Relaxed crystal structures

Sr3Nb4O12 (Im-3), relaxed in r2SCAN:
{"group": "Im-3", "cell": {"a": 7.994}, "sites": [["Sr", "6b", 0, 0.5, 0.5], ["Nb", "8c", 0.25, 0.25, 0.25], ["O", "24g", 0, 0.2458, 0.2661]]}

NbO (Pm-3m), relaxed in r2SCAN:
{"group": "Pm-3m", "cell": {"a": 4.217}, "sites": [["Nb", "3c", 0, 0.5, 0.5], ["O", "3d", 0.5, 0, 0]]}

Nb4O5 (P42/nmc), relaxed in r2SCAN:
{"group": "P4_2/nmc", "origin": 2, "cell": {"a": 6.657, "c": 4.818}, "sites": [["Nb", "8g", 0.25, 0.046, 0.0456], ["O", "2a", 0.75, 0.25, 0.75], ["O", "8f", 0.5365, 0.4635, 0.25]]}

BaNb7O9 (P4/mmm), relaxed in r2SCAN:
{"group": "P4/mmm", "cell": {"a": 4.201, "c": 12.443}, "sites": [["Ba", "1a", 0, 0, 0], ["Nb", "1d", 0.5, 0.5, 0.5], ["Nb", "2h", 0.5, 0.5, 0.1684], ["Nb", "4i", 0, 0.5, 0.3285], ["O", "1c", 0.5, 0.5, 0], ["O", "2e", 0, 0.5, 0.5], ["O", "2g", 0, 0, 0.3345], ["O", "4i", 0, 0.5, 0.1608]]}

Sr4Nb3O10 (I4/mmm), relaxed in r2SCAN:
{"group": "I4/mmm", "cell": {"a": 4.039, "c": 28.663}, "sites": [["Sr", "4e", 0, 0, 0.2967], ["Sr", "4e", 0, 0, 0.4312], ["Nb", "2a", 0, 0, 0], ["Nb", "4e", 0, 0, 0.1409], ["O", "4c", 0, 0.5, 0], ["O", "4e", 0, 0, 0.0709], ["O", "4e", 0, 0, 0.2121], ["O", "8g", 0, 0.5, 0.1404]]}

Nb4O5 (Cmmm), relaxed in r2SCAN:
{"group": "Cmmm", "cell": {"a": 4.219, "b": 12.785, "c": 4.111}, "sites": [["Nb", "2b", 0.5, 0, 0], ["Nb", "2d", 0, 0, 0.5], ["Nb", "4j", 0, 0.3405, 0.5], ["O", "2a", 0, 0, 0], ["O", "4i", 0, 0.3383, 0], ["O", "4j", 0, 0.1659, 0.5]]}
